Crystal record: CsKMgS2 (P-4m2)

This crystal was derived from CsKMgTe2 (P-4m2; itself a randomly generated crystal) by replacing Te by S.

PBEsol: plane-wave DFT (VASP), gave the structure
PBE0@PBE: hybrid DFT (GPAW), at the PBEsol geometry
PET-OMAD-S: machine-learned potential, relaxed for itself

Computing times, on virtual CPUs of a shared Intel Xeon server
Method | k-points | One run
PBEsol (VASP) | 5×5×3 | not given
r2SCAN (GPAW) | 5×5×3 | 97 s on 2 CPUs
PBE0@PBE (GPAW) | 3×3×2 | 28 s on 2 CPUs
PET-OMAD-S | n/a | under 1 s on 1 CPU
One run is the wall time to compute the 5-atom cell from scratch, at fixed geometry with those k-points, plus any analysis of its bands, orbitals and charges, which differs between methods.

A machine-learned potential finds that this structure, once disturbed, distorts and gains at least 254 meV per atom. The formation energy's elemental references include the S8 molecule.

{"space_group": "P-4m2 (No. 115)", "abc_angstrom": [4.661, 4.661, 6.858], "angles": [90, 90, 90], "sites": [["Mg", "1a", 0, 0, 0], ["K", "1c", 0.5, 0.5, 0.5], ["S", "2g", 0.5, 0, 0.181], ["Cs", "1d", 0, 0, 0.5]]}

Property | PBEsol | PBE0@PBE | PET-OMAD-S
Band gap (eV) | 1.99 | 3.82 | n/a
Formation energy (eV/atom) | −0.852 | n/a | −0.875
Volume per atom (Å³) | 29.80 | n/a | 29.64
Mean static permittivity | 9.1 | n/a | n/a
Bulk modulus (GPa) | 30 | n/a | 31

In PBEsol the gap is indirect; the valence edge is mainly S p; the conduction edge is mainly S s and Mg s. G0W0@LDA in the program ABINIT has no result, as it failed a test of convergence.

At 0 K, PBEsol finds no imaginary vibration at the zone centre, though r2SCAN in the program GPAW finds it unstable against strain.